Relaxed structures: Pm-3m Ni3Ge(111) on I-42d SiO2(101)

2 cells of Ni3Ge(111) on 2 of SiO2(101), with [10-1] along [010]; the film is strained by +1.8% and −1.9% in the plane and +0.2% along its normal. The learned potential PET-MAD placed the film on the substrate, for up to three pairs of terminations. DFT then relaxed up to 6 Å on each side of the interface, with the rest of the substrate held and the rest of the film rigid, and the same atoms of each slab alone.

The interface (12 Ge, 36 Ni, 40 O and 20 Si atoms), relaxed in r2SCAN+rVV10:
108
Lattice="4.8856 0 0 0 8.7825 0 0 0 44.8" pbc="T T F"
O 2.975 2.514 6.704
Si 2.403 2.222 8.096
O 1.163 1.141 8.273
O 3.547 5.538 8.305
Si 4.617 6.591 8.758
O 4.251 8.094 8.793
O 1.742 3.575 8.881
O 1.177 6.148 9.13
O 3.536 1.757 9.242
Si 4.835 0.843 9.252
Si 2.328 4.968 9.27
O 0.502 0.658 10.763
O 2.955 5.136 10.75
Si 0 0.629 12.297
Si 2.443 5.02 12.297
O 1.221 3.969 12.367
O 3.664 8.36 12.367
O 4.359 2.066 12.805
O 1.916 6.458 12.805
O 1.221 0.164 13.243
O 3.664 4.555 13.243
Si 0 3.504 13.312
Si 2.443 7.895 13.312
O 0.527 3.425 14.835
O 2.97 7.816 14.835
O 3.664 2.295 16.427
Si 0 3.347 16.357
O 1.221 6.687 16.427
Si 2.443 7.738 16.357
O 1.916 0.393 16.865
O 4.359 4.784 16.865
O 1.221 2.882 17.303
O 3.664 7.273 17.303
Si 2.443 1.831 17.372
Si 0 6.222 17.372
O 2.97 1.752 18.895
O 0.527 6.143 18.895
Si 2.443 1.673 20.417
Si 0 6.065 20.417
O 1.221 0.622 20.486
O 3.664 5.013 20.486
O 1.916 3.111 20.924
O 4.359 7.502 20.924
O 1.219 5.605 21.347
Si 0 0.147 21.438
O 3.671 1.211 21.358
Si 2.439 4.561 21.426
O 2.961 4.612 22.952
O 0.499 8.749 22.957
O 0.847 3.848 24.201
Si 2.233 4.666 24.398
Si 4.883 0.122 24.486
O 4.303 1.627 24.613
O 3.724 7.864 24.879
O 1.885 6.128 24.967
Si 4.684 3.087 25.167
O 3.308 3.938 25.394
O 1.28 8.642 25.443
Si 2.41 7.473 25.791
O 0.537 2.927 26.58
Ni 2.353 6.255 27.867
Ni 3.565 8.345 27.915
Ni 1.128 8.389 27.909
Ni 4.804 1.807 28.019
Ni 3.411 3.988 27.951
Ni 0.994 4.126 27.993
Ge 4.781 6.216 27.963
Ge 2.44 1.687 28.064
Ge 2.346 7.626 29.948
Ni 1.148 1.01 30.004
Ni 3.618 1.016 30.028
Ni 2.321 3.229 29.983
Ge 4.769 3.244 30.005
Ni 3.573 5.42 29.955
Ni 1.15 5.45 29.983
Ni 4.795 7.628 29.975
Ni 2.371 0.272 32.019
Ni 1.125 2.474 32.013
Ni 3.565 2.485 32.023
Ge 2.354 4.673 32.029
Ni 4.798 4.675 32.009
Ni 1.138 6.87 32.011
Ni 3.575 6.859 31.994
Ge 4.814 0.27 32.052
Ge 2.36 1.724 34.049
Ge 4.803 6.115 34.049
Ni 4.804 1.723 34.055
Ni 1.138 3.92 34.054
Ni 3.581 3.92 34.056
Ni 2.361 6.114 34.055
Ni 1.139 8.312 34.056
Ni 3.581 8.311 34.054
Ni 1.129 0.973 36.078
Ni 3.583 0.973 36.073
Ni 2.36 3.182 36.074
Ge 4.805 3.171 36.083
Ni 1.14 5.364 36.073
Ni 3.572 5.364 36.078
Ge 2.362 7.562 36.083
Ni 4.803 7.573 36.074
Ni 2.361 0.218 38.068
Ni 1.144 2.425 38.064
Ni 3.592 2.422 38.059
Ni 4.804 4.609 38.068
Ni 1.149 6.813 38.059
Ni 3.587 6.816 38.064
Ge 4.805 0.228 38.178
Ge 2.362 4.619 38.178

The strained slab of Pm-3m Ni3Ge(111) alone (12 Ge and 36 Ni atoms), relaxed in r2SCAN+rVV10:
48
Lattice="4.8856 0 0 0 8.7825 0 0 0 24" pbc="T T F"
Ge 2.345 1.807 6.826
Ge 4.789 6.198 6.826
Ni 4.788 1.808 6.957
Ni 1.121 4.003 6.962
Ni 3.567 4.002 6.961
Ni 2.345 6.2 6.957
Ni 1.128 8.395 6.962
Ni 3.567 8.393 6.961
Ni 3.561 1.048 8.95
Ge 4.788 3.24 8.945
Ge 2.346 7.631 8.945
Ni 1.125 1.051 8.952
Ni 2.345 3.241 8.953
Ni 1.121 5.441 8.952
Ni 3.571 5.441 8.95
Ni 4.789 7.632 8.953
Ni 2.345 0.289 10.98
Ge 4.788 0.295 10.982
Ni 1.126 2.49 10.983
Ni 3.569 2.489 10.982
Ge 2.346 4.687 10.982
Ni 4.788 4.681 10.98
Ni 1.124 6.881 10.983
Ni 3.567 6.881 10.982
Ge 2.346 1.74 13.011
Ni 4.79 1.738 13.017
Ni 1.124 3.935 13.017
Ni 3.568 3.936 13.018
Ni 2.347 6.13 13.017
Ge 4.789 6.131 13.011
Ni 1.125 8.327 13.018
Ni 3.567 8.327 13.017
Ni 1.116 0.988 15.041
Ni 3.569 0.988 15.035
Ni 2.346 3.197 15.036
Ge 4.791 3.186 15.045
Ni 1.126 5.38 15.035
Ni 3.558 5.38 15.041
Ge 2.348 7.578 15.045
Ni 4.789 7.588 15.036
Ni 2.347 0.234 17.03
Ni 1.13 2.44 17.026
Ni 3.578 2.437 17.021
Ni 4.79 4.625 17.03
Ni 1.135 6.828 17.021
Ni 3.573 6.831 17.026
Ge 4.791 0.244 17.14
Ge 2.348 4.635 17.14

The interface (12 Ge, 36 Ni, 40 O and 20 Si atoms), relaxed in r2SCAN+rVV10:
108
Lattice="4.8856 0 0 0 8.7825 0 0 0 46.08" pbc="T T F"
O 3.471 1.872 6.733
O 1.541 0.352 8.039
Si 2.915 1.296 8.023
O 3.87 0.234 8.908
Si 0.502 8.67 9.105
O 2.584 2.355 9.287
O 0.56 7.13 9.621
O 0.92 0.89 10.713
Si 2.225 2.09 10.791
O 3.503 5.454 10.799
Si 4.727 6.505 10.951
O 1.783 3.451 11.519
O 3.39 1.501 11.743
O 4.137 7.806 11.733
Si 2.345 4.954 11.837
O 1.043 5.884 11.809
Si 4.64 0.529 11.923
O 0.527 0.708 13.318
O 2.97 5.099 13.318
Si 0 0.629 14.84
Si 2.443 5.02 14.84
O 1.221 3.969 14.91
O 3.664 8.36 14.91
O 4.359 2.066 15.348
O 1.916 6.458 15.348
O 1.221 0.164 15.786
O 3.664 4.555 15.786
Si 0 3.504 15.855
Si 2.443 7.895 15.855
O 0.527 3.425 17.378
O 2.97 7.816 17.378
Si 0 3.347 18.9
Si 2.443 7.738 18.9
O 3.664 2.295 18.97
O 1.221 6.687 18.97
O 1.916 0.393 19.408
O 4.359 4.784 19.408
O 1.221 2.882 19.846
O 3.664 7.273 19.846
Si 2.443 1.831 19.915
Si 0 6.222 19.915
O 2.97 1.752 21.438
O 0.527 6.143 21.438
O 0.823 0.959 22.752
Si 2.253 1.711 22.888
Si 0.255 6.035 23.031
O 4.042 4.886 23.294
O 2.047 3.19 23.479
O 4.565 7.453 23.515
Si 4.718 0.234 23.819
O 3.247 0.881 23.835
O 1.609 5.713 23.852
Si 2.691 4.534 24.111
O 0.45 0.453 25.277
O 3.079 4.362 25.68
O 1.316 2.682 26.412
Si 0.363 1.391 26.573
O 3.748 1.997 26.804
Si 2.742 3.33 26.922
O 0.825 0.409 27.778
Ni 2.253 4.343 28.98
Ge 3.404 6.529 29.108
Ni 3.456 2.176 29.194
Ni 4.645 4.4 29.207
Ni 0.993 6.512 29.205
Ni 4.546 8.647 29.199
Ni 2.136 8.745 29.168
Ge 1.007 2.342 29.401
Ni 2.219 1.442 31.237
Ni 4.649 1.419 31.227
Ge 3.428 3.624 31.194
Ni 2.232 5.788 31.173
Ni 4.659 5.845 31.224
Ge 0.959 8.013 31.198
Ni 3.378 8.009 31.172
Ni 0.996 3.705 31.291
Ni 0.977 0.686 33.247
Ni 3.413 5.079 33.234
Ni 2.179 7.273 33.223
Ni 4.615 7.295 33.237
Ge 3.416 0.686 33.263
Ni 2.192 2.888 33.262
Ni 4.63 2.884 33.252
Ge 0.97 5.112 33.285
Ge 0.97 2.139 35.28
Ni 3.413 2.138 35.286
Ni 2.191 4.335 35.287
Ni 4.633 4.335 35.285
Ni 0.97 6.529 35.286
Ge 3.412 6.53 35.28
Ni 2.19 8.726 35.285
Ni 4.634 8.726 35.287
Ni 2.192 1.388 37.304
Ni 4.624 1.388 37.31
Ni 0.969 3.597 37.305
Ge 3.414 3.586 37.314
Ni 2.182 5.779 37.31
Ni 4.635 5.779 37.304
Ge 0.971 7.977 37.314
Ni 3.412 7.988 37.305
Ni 0.97 0.633 39.299
Ni 2.201 2.837 39.29
Ni 4.639 2.84 39.295
Ni 3.413 5.024 39.299
Ni 2.196 7.231 39.295
Ni 4.644 7.228 39.29
Ge 3.414 0.643 39.409
Ge 0.971 5.034 39.409
